Relaxed structures from a DFT study of Be on Ga's site at the As core of the 30° Shockley partial in GaAs (F-43m)

They can include metastable forms and reference structures, such as a clean host or a free molecule. Learned potentials proposed many of the starting structures, and made any amorphous part.

The defect in the dipole's cell (As288BeGa287), relaxed in r2SCAN:
576
Lattice="21.4436 -19.6645 0.9696 20.3312 19.6645 -0.8532 0 0 16.0337" pbc="T T T"
As 12.49 9.401 -0.361
Ga 28.722 10.231 -0.286
As 17.189 6.132 -0.186
As 24.148 6.124 -0.153
Ga 19.509 6.942 -0.153
Ga 26.455 6.94 -0.206
As 19.487 9.397 -0.167
As 26.425 9.391 -0.211
Ga 14.823 10.212 -0.235
Ga 21.803 10.213 -0.161
As 14.854 12.675 -0.207
Ga 24.12 13.494 -0.156
As 21.909 2.852 -0.072
Ga 17.248 3.679 -0.119
Ga 24.214 3.671 -0.098
As 21.81 12.668 -0.126
Ga 17.186 13.487 -0.136
As 24.154 15.947 -0.081
Ga 15.186 0.41 0.047
Ga 22.02 0.399 0.046
As 17.255 15.945 -0.048
Ga 19.587 16.778 -0.025
As 12.94 -0.455 0.129
Ga 26.862 -2.858 0.238
Ga 12.974 -2.911 0.287
As 29.296 -6.937 0.403
As 31.644 -3.585 0.396
Ga 10.723 -6.286 0.465
Ga 31.624 -6.068 0.495
As 10.742 -3.878 0.465
As 8.389 -7.002 0.594
Ga 6.109 -2.83 0.704
As 6.216 -0.365 0.713
Ga 34 -2.808 0.861
Ga 3.966 0.425 0.953
As 41.232 -0.422 1.097
Ga 38.942 0.412 1.163
As 4.234 2.878 1.205
Ga 6.61 3.662 1.225
As 34.166 -0.366 1.285
As 6.642 6.128 1.366
Ga 34.491 3.749 1.507
As 34.528 6.191 1.539
Ga 8.98 6.924 1.551
Ga 11.326 10.252 1.616
As 9.564 -0.61 1.741
As 11.411 2.808 1.667
As 32.192 2.995 1.678
As 13.682 6.128 1.719
Ga 29.908 7 1.674
As 29.89 9.438 1.694
Ga 13.723 3.669 1.793
As 27.621 6.137 1.79
Ga 16.009 6.943 1.803
As 15.997 9.401 1.782
As 22.959 9.392 1.839
Ga 18.322 10.213 1.835
Ga 25.269 10.208 1.801
As 25.263 12.659 1.83
As 18.425 2.857 1.909
As 25.38 2.857 1.911
Ga 20.738 3.67 1.919
Ga 27.678 3.681 1.851
As 20.675 6.124 1.86
Ga 22.988 6.938 1.851
As 18.34 12.671 1.871
Ga 20.66 13.49 1.887
Ga 23.034 16.779 1.947
As 23.216 -0.419 2.049
As 30.044 -0.408 1.956
Ga 25.518 0.403 2.01
As 20.715 15.946 1.973
As 16.263 -0.414 2.108
Ga 11.744 0.395 2.067
Ga 18.562 0.407 2.067
As 18.735 -16.788 2.21
Ga 21.049 -15.959 2.174
As 21.042 -3.685 2.191
Ga 16.401 -2.867 2.216
Ga 23.355 -2.871 2.193
As 21.112 -13.503 2.254
Ga 16.501 -12.668 2.314
Ga 23.435 -12.688 2.261
As 16.504 -10.218 2.337
As 23.454 -10.229 2.292
Ga 18.814 -9.405 2.293
Ga 25.78 -9.417 2.335
As 18.79 -6.952 2.276
As 25.77 -6.958 2.309
Ga 21.102 -6.139 2.26
As 14.109 -3.701 2.304
As 28.053 -3.678 2.286
Ga 30.374 -2.821 2.322
Ga 14.152 -6.154 2.352
Ga 28.095 -6.136 2.38
Ga 9.549 -2.988 2.399
Ga 32.172 0.654 2.382
As 30.45 -10.261 2.484
Ga 11.874 -9.432 2.466
As 11.856 -6.989 2.49
As 32.793 -6.935 2.535
Ga 7.231 -6.18 2.607
As 7.241 -3.736 2.654
Ga 7.466 0.409 2.694
Ga 35.134 -6.151 2.755
As 35.192 -3.692 2.844
Ga 37.548 -2.89 2.934
As 2.857 -0.422 2.959
Ga 0.572 0.419 3.029
As 37.794 -0.436 3.149
Ga 35.51 0.367 3.251
As 7.791 2.82 3.253
As 35.619 2.857 3.463
Ga 10.159 3.575 3.599
As 10.16 6.066 3.591
Ga 33.38 6.993 3.563
As 12.492 9.404 3.648
Ga 31.085 3.849 3.692
As 31.05 6.263 3.682
Ga 12.485 6.927 3.697
Ga 28.734 10.234 3.716
As 14.918 2.854 3.841
As 28.841 2.862 3.844
As 17.184 6.125 3.824
Ga 26.462 6.952 3.799
As 19.487 9.395 3.841
As 26.43 9.403 3.795
Ga 14.823 10.219 3.774
Ga 21.804 10.212 3.847
As 14.846 12.683 3.804
As 21.913 2.854 3.933
Ga 17.243 3.669 3.893
Ga 24.216 3.672 3.909
As 24.156 6.127 3.853
Ga 19.506 6.938 3.856
As 21.816 12.67 3.88
Ga 17.178 13.489 3.878
Ga 24.131 13.492 3.853
As 24.183 15.95 3.925
Ga 22.055 0.402 4.042
Ga 28.914 0.381 3.981
As 17.238 15.946 3.973
Ga 19.567 16.776 3.989
As 19.759 -0.417 4.062
As 26.627 -0.421 4.058
Ga 15.043 0.409 4.085
As 22.192 -16.783 4.173
Ga 17.582 -15.963 4.231
Ga 24.525 -15.957 4.176
As 17.574 -3.689 4.217
As 24.531 -3.691 4.222
Ga 19.876 -2.869 4.186
As 12.72 -0.434 4.192
As 17.643 -13.504 4.302
As 24.59 -13.5 4.27
Ga 19.955 -12.684 4.266
Ga 26.926 -12.695 4.327
As 19.969 -10.226 4.295
Ga 22.287 -9.413 4.292
As 15.326 -6.962 4.341
As 22.268 -6.956 4.274
Ga 17.63 -6.141 4.281
Ga 24.589 -6.146 4.298
Ga 12.933 -2.881 4.298
Ga 26.849 -2.866 4.255
As 13.048 -10.236 4.438
As 26.954 -10.229 4.352
Ga 15.35 -9.41 4.353
As 29.3 -6.934 4.41
As 31.661 -3.583 4.401
Ga 29.287 -9.409 4.46
Ga 10.667 -6.132 4.484
Ga 31.63 -6.067 4.501
As 10.629 -3.654 4.493
As 8.379 -6.983 4.597
Ga 6.173 -2.891 4.714
As 6.419 -0.43 4.801
Ga 34.042 -2.846 4.854
Ga 4.097 0.413 4.935
Ga 32.257 0.649 4.866
As 41.166 -0.423 5.124
Ga 38.876 0.415 5.204
As 4.252 2.872 5.202
As 34.382 -0.432 5.28
Ga 6.604 3.671 5.253
As 6.648 6.135 5.367
Ga 34.513 3.754 5.486
As 34.536 6.195 5.547
As 32.229 2.975 5.642
Ga 8.988 6.926 5.556
Ga 11.327 10.255 5.624
As 11.379 2.785 5.711
As 13.672 6.112 5.732
Ga 29.902 7.011 5.711
As 29.887 9.448 5.713
Ga 13.715 3.647 5.814
Ga 27.669 3.686 5.83
As 27.615 6.142 5.799
Ga 16.003 6.934 5.812
As 15.994 9.395 5.788
As 22.958 9.389 5.847
Ga 18.321 10.208 5.842
Ga 25.268 10.202 5.811
As 25.257 12.651 5.846
As 18.433 2.857 5.915
As 25.373 2.857 5.92
Ga 20.743 3.671 5.926
As 20.678 6.124 5.866
Ga 22.99 6.937 5.856
As 18.342 12.666 5.876
Ga 20.663 13.488 5.892
Ga 23.038 16.783 5.947
As 30.243 -0.351 5.95
Ga 18.586 0.407 6.041
Ga 25.48 0.402 6.048
As 20.721 15.945 5.972
As 16.295 -0.42 6.059
As 23.189 -0.422 6.076
As 18.721 -16.786 6.223
Ga 21.039 -15.957 6.185
As 21.038 -3.686 6.206
Ga 16.406 -2.872 6.21
Ga 23.35 -2.874 6.206
As 21.107 -13.501 6.264
Ga 16.507 -12.665 6.321
Ga 23.43 -12.679 6.273
As 23.455 -10.222 6.301
Ga 18.815 -9.405 6.305
Ga 25.783 -9.411 6.344
As 18.788 -6.952 6.29
As 25.778 -6.95 6.316
Ga 14.158 -6.159 6.346
Ga 21.1 -6.14 6.272
As 14.115 -3.707 6.283
As 28.076 -3.659 6.29
Ga 30.402 -2.785 6.321
Ga 11.619 0.384 6.272
As 16.505 -10.216 6.35
Ga 11.875 -9.439 6.441
As 11.861 -6.998 6.434
Ga 28.107 -6.122 6.386
As 30.451 -10.26 6.49
As 32.79 -6.933 6.546
Ga 7.228 -6.204 6.631
Ga 9.521 -3.003 6.623
As 7.221 -3.766 6.712
Ga 35.13 -6.148 6.776
As 35.178 -3.688 6.88
As 2.878 -0.416 6.915
Ga 7.346 0.434 6.946
Ga 37.529 -2.878 6.956
Ga 0.59 0.42 6.994
As 37.715 -0.417 7.205
As 9.512 -0.612 7.259
Ga 35.417 0.443 7.34
As 7.756 2.854 7.29
As 35.603 2.902 7.484
Ga 10.145 3.599 7.632
As 10.152 6.081 7.605
Ga 33.372 6.998 7.57
Ga 31.086 3.731 7.678
As 31.07 6.183 7.679
Ga 12.484 6.932 7.707
As 12.492 9.407 7.656
Ga 28.721 10.232 7.73
As 28.813 2.886 7.841
As 17.191 6.133 7.832
Ga 26.455 6.94 7.812
As 26.424 9.392 7.806
Ga 14.826 10.214 7.782
As 14.856 12.677 7.81
Ga 28.999 0.441 7.914
As 14.942 2.852 7.851
As 21.909 2.852 7.945
Ga 17.254 3.681 7.898
Ga 24.214 3.671 7.919
As 24.148 6.124 7.864
Ga 19.511 6.942 7.864
As 19.486 9.396 7.851
Ga 21.803 10.21 7.856
As 21.806 12.665 7.892
Ga 17.187 13.488 7.882
Ga 24.116 13.483 7.864
As 24.14 15.936 7.94
As 26.698 -0.409 8.034
As 17.256 15.945 7.97
Ga 19.588 16.779 7.995
As 19.718 -0.415 8.083
Ga 15.207 0.412 8.071
Ga 22.02 0.399 8.063
As 22.198 -16.783 8.173
Ga 17.583 -15.959 8.248
Ga 24.53 -15.958 8.183
As 17.558 -3.684 8.229
As 24.541 -3.685 8.228
Ga 19.863 -2.867 8.196
As 12.962 -0.456 8.16
As 17.643 -13.501 8.314
As 24.592 -13.501 8.272
Ga 19.956 -12.683 8.278
Ga 26.929 -12.699 8.337
As 19.973 -10.226 8.305
Ga 22.29 -9.411 8.303
As 22.274 -6.954 8.282
Ga 17.618 -6.138 8.292
Ga 24.596 -6.143 8.305
Ga 12.983 -2.916 8.304
Ga 26.861 -2.858 8.255
As 13.027 -10.217 8.448
As 26.954 -10.233 8.36
Ga 15.338 -9.409 8.362
As 15.31 -6.957 8.353
As 29.296 -6.937 8.419
As 31.644 -3.585 8.413
Ga 29.287 -9.413 8.468
Ga 10.728 -6.3 8.486
Ga 31.624 -6.068 8.512
As 10.754 -3.892 8.492
As 8.389 -6.999 8.613
Ga 6.104 -2.893 8.74
Ga 34 -2.808 8.877
As 6.15 -0.423 8.89
Ga 3.91 0.438 8.989
As 41.237 -0.422 9.122
Ga 38.946 0.411 9.183
As 4.224 2.883 9.223
As 34.167 -0.366 9.3
Ga 6.59 3.679 9.296
As 6.639 6.14 9.39
Ga 34.491 3.749 9.524
As 34.528 6.191 9.556
Ga 8.983 6.926 9.577
Ga 11.327 10.253 9.634
As 11.42 2.806 9.701
As 32.192 2.995 9.694
As 13.684 6.13 9.738
Ga 29.908 7 9.69
As 29.89 9.438 9.71
As 9.568 -0.616 9.789
Ga 13.733 3.671 9.814
As 27.621 6.137 9.807
Ga 16.011 6.944 9.821
As 15.998 9.402 9.8
Ga 25.27 10.208 9.82
As 18.427 2.857 9.928
As 25.38 2.857 9.928
Ga 20.739 3.671 9.937
Ga 27.678 3.68 9.868
As 20.676 6.125 9.877
Ga 22.988 6.939 9.868
As 22.96 9.392 9.857
Ga 18.323 10.214 9.852
As 18.341 12.672 9.889
As 25.264 12.659 9.85
Ga 20.661 13.491 9.907
As 30.044 -0.408 9.972
Ga 25.518 0.403 10.027
As 20.717 15.947 9.992
Ga 23.036 16.782 9.977
As 16.267 -0.414 10.134
As 23.216 -0.42 10.066
Ga 11.756 0.39 10.098
Ga 18.566 0.407 10.088
As 18.736 -16.788 10.228
Ga 21.05 -15.96 10.195
As 21.042 -3.685 10.209
Ga 16.403 -2.867 10.235
Ga 23.355 -2.872 10.21
As 21.113 -13.503 10.273
Ga 16.501 -12.668 10.331
Ga 23.436 -12.688 10.284
As 23.454 -10.23 10.311
Ga 18.814 -9.406 10.31
As 18.79 -6.952 10.293
As 25.77 -6.96 10.327
Ga 21.103 -6.139 10.277
As 14.111 -3.701 10.326
As 28.052 -3.679 10.303
Ga 30.374 -2.821 10.339
As 16.504 -10.218 10.354
Ga 25.781 -9.42 10.356
Ga 14.152 -6.154 10.37
Ga 28.095 -6.137 10.397
Ga 9.556 -3.003 10.426
Ga 32.171 0.654 10.397
As 30.449 -10.26 10.502
Ga 11.875 -9.434 10.485
As 11.858 -6.993 10.514
As 32.793 -6.934 10.552
Ga 7.233 -6.184 10.634
As 7.247 -3.742 10.696
Ga 35.134 -6.151 10.773
Ga 7.47 0.389 10.828
As 35.192 -3.691 10.861
Ga 37.548 -2.89 10.951
As 2.86 -0.422 11.01
Ga 0.573 0.418 11.061
As 37.793 -0.436 11.166
Ga 35.51 0.367 11.268
As 7.789 2.818 11.288
As 35.619 2.857 11.48
Ga 10.16 3.576 11.632
As 10.16 6.067 11.613
Ga 33.38 6.992 11.58
Ga 31.085 3.849 11.709
As 31.05 6.263 11.698
Ga 12.484 6.927 11.716
As 12.492 9.404 11.666
Ga 28.736 10.23 11.734
As 17.184 6.126 11.842
Ga 26.463 6.951 11.817
As 26.431 9.402 11.813
Ga 14.822 10.219 11.792
As 14.846 12.683 11.822
As 14.917 2.854 11.864
As 28.841 2.862 11.86
Ga 17.242 3.67 11.911
Ga 24.216 3.672 11.926
As 24.156 6.127 11.87
Ga 19.506 6.94 11.874
As 19.488 9.396 11.858
Ga 21.806 10.216 11.865
As 21.822 12.674 11.899
Ga 17.178 13.489 11.895
Ga 24.137 13.503 11.872
As 24.2 15.961 11.946
Ga 28.914 0.381 11.997
As 21.913 2.854 11.951
As 17.237 15.946 11.99
Ga 19.566 16.776 12.008
As 19.761 -0.417 12.082
As 26.627 -0.421 12.075
Ga 15.036 0.409 12.109
Ga 22.056 0.402 12.06
As 22.194 -16.783 12.194
Ga 17.582 -15.963 12.248
Ga 24.529 -15.96 12.212
As 17.574 -3.689 12.236
As 24.531 -3.692 12.238
Ga 19.876 -2.87 12.203
As 12.711 -0.43 12.229
As 17.643 -13.504 12.319
As 24.592 -13.502 12.292
Ga 19.955 -12.684 12.284
As 19.969 -10.226 12.312
Ga 22.287 -9.413 12.311
As 22.268 -6.956 12.291
Ga 17.63 -6.141 12.298
Ga 24.589 -6.147 12.315
Ga 12.927 -2.877 12.316
Ga 26.85 -2.867 12.272
Ga 26.929 -12.701 12.364
As 26.956 -10.233 12.374
Ga 15.35 -9.41 12.37
As 15.326 -6.962 12.359
As 29.299 -6.934 12.427
As 31.66 -3.583 12.417
As 13.049 -10.237 12.456
Ga 29.287 -9.41 12.48
Ga 10.666 -6.127 12.506
Ga 31.63 -6.068 12.518
As 10.625 -3.651 12.525
As 8.382 -6.989 12.62
Ga 6.186 -2.84 12.751
Ga 34.041 -2.846 12.871
Ga 32.256 0.65 12.881
As 6.507 -0.404 12.969
Ga 4.165 0.399 12.973
As 41.16 -0.424 13.147
Ga 38.872 0.415 13.222
As 4.267 2.865 13.224
As 34.381 -0.432 13.297
Ga 6.631 3.636 13.332
As 6.655 6.113 13.396
Ga 34.512 3.754 13.503
As 34.536 6.195 13.564
Ga 8.985 6.923 13.581
Ga 11.326 10.253 13.642
As 11.367 2.778 13.735
As 32.229 2.975 13.658
As 13.669 6.109 13.75
Ga 29.902 7.009 13.728
As 29.888 9.445 13.731
Ga 13.699 3.642 13.831
Ga 27.67 3.685 13.847
As 27.616 6.141 13.816
Ga 15.999 6.933 13.829
As 15.994 9.393 13.805
Ga 25.267 10.203 13.828
As 18.432 2.857 13.932
As 25.373 2.857 13.937
Ga 20.742 3.67 13.944
As 20.677 6.124 13.884
Ga 22.989 6.937 13.873
As 22.958 9.389 13.864
Ga 18.32 10.208 13.859
As 18.343 12.665 13.893
As 25.258 12.651 13.864
Ga 20.663 13.489 13.909
As 30.243 -0.351 13.967
As 20.724 15.945 13.988
Ga 23.041 16.789 13.963
As 16.293 -0.421 14.077
As 23.19 -0.422 14.093
Ga 18.584 0.407 14.058
Ga 25.481 0.402 14.065
As 18.721 -16.786 14.24
Ga 21.04 -15.957 14.205
As 21.038 -3.686 14.223
Ga 16.402 -2.873 14.227
Ga 23.35 -2.874 14.223
As 21.108 -13.5 14.282
Ga 16.507 -12.665 14.338
Ga 23.431 -12.681 14.293
As 23.455 -10.223 14.319
Ga 18.815 -9.405 14.322
As 18.788 -6.951 14.307
As 25.778 -6.949 14.334
Ga 21.1 -6.14 14.289
As 14.111 -3.705 14.301
As 28.076 -3.659 14.307
Ga 30.402 -2.785 14.338
Ga 11.538 0.362 14.298
As 16.505 -10.216 14.367
Ga 25.783 -9.41 14.363
Ga 14.157 -6.156 14.363
Ga 28.107 -6.122 14.403
As 30.451 -10.262 14.508
Ga 11.875 -9.437 14.459
As 11.861 -6.997 14.453
As 32.79 -6.933 14.563
Ga 7.228 -6.201 14.649
Ga 9.503 -2.949 14.646
As 7.221 -3.773 14.732
Ga 35.129 -6.149 14.793
As 35.177 -3.688 14.896
As 2.884 -0.412 14.928
Ga 37.528 -2.878 14.972
Ga 0.597 0.421 15.008
Be 7.391 0.417 14.985
As 9.387 -0.556 15.245
As 37.71 -0.418 15.222
As 7.751 2.693 15.317
Ga 35.414 0.444 15.357
As 35.602 2.902 15.501
Ga 10.076 3.576 15.632
As 10.147 6.065 15.621
Ga 33.372 6.998 15.587
Ga 31.087 3.73 15.695
As 31.07 6.183 15.697
Ga 12.475 6.923 15.723
Ga 29 0.441 15.931
As 14.936 2.851 15.866
As 28.814 2.886 15.858
As 19.718 -0.415 16.099
As 26.699 -0.409 16.051
As 22.201 -16.783 16.19
Ga 24.538 -15.967 16.2
As 17.557 -3.684 16.246
As 24.541 -3.684 16.244
Ga 19.862 -2.868 16.213
Ga 17.582 -15.958 16.264
As 17.642 -13.5 16.331
As 24.596 -13.507 16.289
Ga 19.955 -12.683 16.294
As 19.972 -10.226 16.321
Ga 22.29 -9.41 16.32
As 22.274 -6.954 16.298
Ga 17.618 -6.138 16.309
Ga 24.595 -6.141 16.321
Ga 26.933 -12.701 16.353
As 26.955 -10.234 16.377
Ga 15.338 -9.409 16.379
As 15.31 -6.957 16.37
As 13.028 -10.217 16.465
Ga 29.286 -9.413 16.485
